Relaxed surfaces of Ga3Mn3Ge2Fe6 (Pmmm)

Miller indices refer to the conventional cell with roughly a = 3.7 Å, b = 3.7 Å, c = 26.1 Å. A slab's termination, or an adsorbate's site, needn't be the most stable one. Unless it was free, the lattice is the bulk crystal's, which may come from another functional.

A (001) slab (12 Fe, 6 Ga, 4 Ge and 6 Mn atoms, net moment 37.6 μB), relaxed in RPBE with the first 20 atoms held:
28
Lattice="3.7391 0 0 0 3.73 0 0 0 38.7181" pbc="T T F"
Fe 0 0 11.065
Fe 1.87 1.865 11.057
Fe 1.87 0 12.838
Ge 0 1.865 12.847
Fe 0 0 14.633
Fe 1.87 1.865 14.673
Ga 0 1.865 16.436
Fe 1.87 0 16.455
Ga 0 0 18.406
Mn 1.87 1.865 18.405
Mn 1.87 0 20.386
Ga 0 1.865 20.386
Ga 0 0 22.365
Mn 1.87 1.865 22.367
Fe 1.87 0 24.317
Ga 0 1.865 24.335
Fe 0 0 26.138
Fe 1.87 1.865 26.099
Fe 1.87 0 27.934
Ge 0 1.865 27.925
Ga 0 0 7.027
Mn 1.87 1.865 7.282
Mn 1.87 0 9.212
Ge 0 1.865 9.28
Fe 0 0 29.708
Fe 1.87 1.865 29.71
Mn 1.87 0 31.557
Ge 0 1.865 31.553

A (001) slab with N added as an adsorbate (24 Fe, 12 Ga, 8 Ge, 12 Mn and 1 N atoms, net moment 75 μB), relaxed in RPBE with the first 48 atoms held:
57
Lattice="3.7391 3.73 0 -3.7391 3.73 0 0 0 38.7181" pbc="T T F"
Ge 0 1.865 5.915
Mn -1.87 3.73 5.911
Mn 1.87 3.73 5.911
Ge 0 5.595 5.915
Fe 0 0 7.76
Fe -1.87 1.865 7.758
Fe 1.87 1.865 7.758
Fe 0 3.73 7.76
Ge 0 1.865 9.544
Fe -1.87 3.73 9.534
Fe 1.87 3.73 9.534
Ge 0 5.595 9.544
Fe 0 0 11.33
Fe 0 3.73 11.33
Fe -1.87 1.865 11.369
Fe 1.87 1.865 11.369
Ga 0 1.865 13.133
Ga 0 5.595 13.133
Fe -1.87 3.73 13.151
Fe 1.87 3.73 13.151
Ga 0 0 15.103
Mn -1.87 1.865 15.101
Mn 1.87 1.865 15.101
Ga 0 3.73 15.103
Ga 0 1.865 17.082
Mn -1.87 3.73 17.082
Mn 1.87 3.73 17.082
Ga 0 5.595 17.082
Ga 0 0 19.062
Mn -1.87 1.865 19.063
Mn 1.87 1.865 19.063
Ga 0 3.73 19.062
Ga 0 1.865 21.032
Fe -1.87 3.73 21.013
Fe 1.87 3.73 21.013
Ga 0 5.595 21.032
Fe 0 0 22.835
Fe -1.87 1.865 22.795
Fe 1.87 1.865 22.795
Fe 0 3.73 22.835
Ge 0 1.865 24.621
Fe -1.87 3.73 24.63
Fe 1.87 3.73 24.63
Ge 0 5.595 24.621
Fe 0 0 26.403
Fe -1.87 1.865 26.411
Fe 1.87 1.865 26.411
Fe 0 3.73 26.403
Ge 0 1.865 28.204
Mn 1.87 3.73 28.189
Ge 0 5.595 28.204
Mn -1.87 3.73 28.335
Mn 1.87 2.018 30.117
Mn 1.87 5.442 30.117
N -1.87 3.73 30.34
Ga 0.072 3.73 30.895
Ga 3.667 3.73 30.895

A (001) slab with O added as an adsorbate (24 Fe, 12 Ga, 8 Ge, 12 Mn and 1 O atoms, net moment 74.6 μB), relaxed in RPBE with the first 48 atoms held:
57
Lattice="3.7391 3.73 0 -3.7391 3.73 0 0 0 38.7181" pbc="T T F"
Ge 0 1.865 5.915
Mn -1.87 3.73 5.911
Mn 1.87 3.73 5.911
Ge 0 5.595 5.915
Fe 0 0 7.76
Fe -1.87 1.865 7.758
Fe 1.87 1.865 7.758
Fe 0 3.73 7.76
Ge 0 1.865 9.544
Fe -1.87 3.73 9.534
Fe 1.87 3.73 9.534
Ge 0 5.595 9.544
Fe 0 0 11.33
Fe 0 3.73 11.33
Fe -1.87 1.865 11.369
Fe 1.87 1.865 11.369
Ga 0 1.865 13.133
Ga 0 5.595 13.133
Fe -1.87 3.73 13.151
Fe 1.87 3.73 13.151
Ga 0 0 15.103
Mn -1.87 1.865 15.101
Mn 1.87 1.865 15.101
Ga 0 3.73 15.103
Ga 0 1.865 17.082
Mn -1.87 3.73 17.082
Mn 1.87 3.73 17.082
Ga 0 5.595 17.082
Ga 0 0 19.062
Mn -1.87 1.865 19.063
Mn 1.87 1.865 19.063
Ga 0 3.73 19.062
Ga 0 1.865 21.032
Fe -1.87 3.73 21.013
Fe 1.87 3.73 21.013
Ga 0 5.595 21.032
Fe 0 0 22.835
Fe -1.87 1.865 22.795
Fe 1.87 1.865 22.795
Fe 0 3.73 22.835
Ge 0 1.865 24.621
Fe -1.87 3.73 24.63
Fe 1.87 3.73 24.63
Ge 0 5.595 24.621
Fe 0 0 26.403
Fe -1.87 1.865 26.411
Fe 1.87 1.865 26.411
Fe 0 3.73 26.403
Ge 0 5.595 28.139
Ge 0 1.865 28.194
Mn -1.87 3.73 28.323
Mn 1.87 3.73 28.323
Mn -1.844 5.596 30.37
Mn 1.844 5.597 30.371
Ga 0 0.13 30.611
Ga 0 3.604 30.601
O 0 5.599 31.287

A (001) slab with O added as an adsorbate (24 Fe, 12 Ga, 8 Ge, 12 Mn and 1 O atoms, net moment 75.9 μB), relaxed in RPBE with the first 48 atoms held:
57
Lattice="3.7391 3.73 0 -3.7391 3.73 0 0 0 38.7181" pbc="T T F"
Ge 0 1.865 5.915
Mn -1.87 3.73 5.911
Mn 1.87 3.73 5.911
Ge 0 5.595 5.915
Fe 0 0 7.76
Fe -1.87 1.865 7.758
Fe 1.87 1.865 7.758
Fe 0 3.73 7.76
Ge 0 1.865 9.544
Fe -1.87 3.73 9.534
Fe 1.87 3.73 9.534
Ge 0 5.595 9.544
Fe 0 0 11.33
Fe 0 3.73 11.33
Fe -1.87 1.865 11.369
Fe 1.87 1.865 11.369
Ga 0 1.865 13.133
Ga 0 5.595 13.133
Fe -1.87 3.73 13.151
Fe 1.87 3.73 13.151
Ga 0 0 15.103
Mn -1.87 1.865 15.101
Mn 1.87 1.865 15.101
Ga 0 3.73 15.103
Ga 0 1.865 17.082
Mn -1.87 3.73 17.082
Mn 1.87 3.73 17.082
Ga 0 5.595 17.082
Ga 0 0 19.062
Mn -1.87 1.865 19.063
Mn 1.87 1.865 19.063
Ga 0 3.73 19.062
Ga 0 1.865 21.032
Fe -1.87 3.73 21.013
Fe 1.87 3.73 21.013
Ga 0 5.595 21.032
Fe 0 0 22.835
Fe -1.87 1.865 22.795
Fe 1.87 1.865 22.795
Fe 0 3.73 22.835
Ge 0 1.865 24.621
Fe -1.87 3.73 24.63
Fe 1.87 3.73 24.63
Ge 0 5.595 24.621
Fe 0 0 26.403
Fe -1.87 1.865 26.411
Fe 1.87 1.865 26.411
Fe 0 3.73 26.403
Mn -1.87 3.73 28.154
Ge 0 1.865 28.256
Mn 1.87 3.73 28.306
Ge 0 5.595 28.256
Mn -1.87 1.996 30.185
Mn -1.87 5.464 30.185
Ga 0.255 3.73 30.878
Ga 3.484 3.73 30.878
O -1.87 3.73 31.188

A (001) slab (24 Fe, 12 Ga, 8 Ge and 12 Mn atoms, net moment 75 μB), relaxed in RPBE with the first 48 atoms held:
56
Lattice="3.7391 3.73 0 -3.7391 3.73 0 0 0 38.7181" pbc="T T F"
Ge 0 1.865 5.915
Mn -1.87 3.73 5.911
Mn 1.87 3.73 5.911
Ge 0 5.595 5.915
Fe 0 0 7.76
Fe -1.87 1.865 7.758
Fe 1.87 1.865 7.758
Fe 0 3.73 7.76
Ge 0 1.865 9.544
Fe -1.87 3.73 9.534
Fe 1.87 3.73 9.534
Ge 0 5.595 9.544
Fe 0 0 11.33
Fe 0 3.73 11.33
Fe -1.87 1.865 11.369
Fe 1.87 1.865 11.369
Ga 0 1.865 13.133
Ga 0 5.595 13.133
Fe -1.87 3.73 13.151
Fe 1.87 3.73 13.151
Ga 0 0 15.103
Mn -1.87 1.865 15.101
Mn 1.87 1.865 15.101
Ga 0 3.73 15.103
Ga 0 1.865 17.082
Mn -1.87 3.73 17.082
Mn 1.87 3.73 17.082
Ga 0 5.595 17.082
Ga 0 0 19.062
Mn -1.87 1.865 19.063
Mn 1.87 1.865 19.063
Ga 0 3.73 19.062
Ga 0 1.865 21.032
Fe -1.87 3.73 21.013
Fe 1.87 3.73 21.013
Ga 0 5.595 21.032
Fe 0 0 22.835
Fe -1.87 1.865 22.795
Fe 1.87 1.865 22.795
Fe 0 3.73 22.835
Ge 0 1.865 24.621
Fe -1.87 3.73 24.63
Fe 1.87 3.73 24.63
Ge 0 5.595 24.621
Fe 0 0 26.403
Fe -1.87 1.865 26.411
Fe 1.87 1.865 26.411
Fe 0 3.73 26.403
Ge 0 1.865 28.189
Ge 0 5.595 28.189
Mn -1.87 3.73 28.254
Mn 1.87 3.73 28.267
Mn -1.87 1.892 30.193
Mn -1.87 5.568 30.193
Ga 0.022 3.73 30.447
Ga 3.717 3.73 30.447
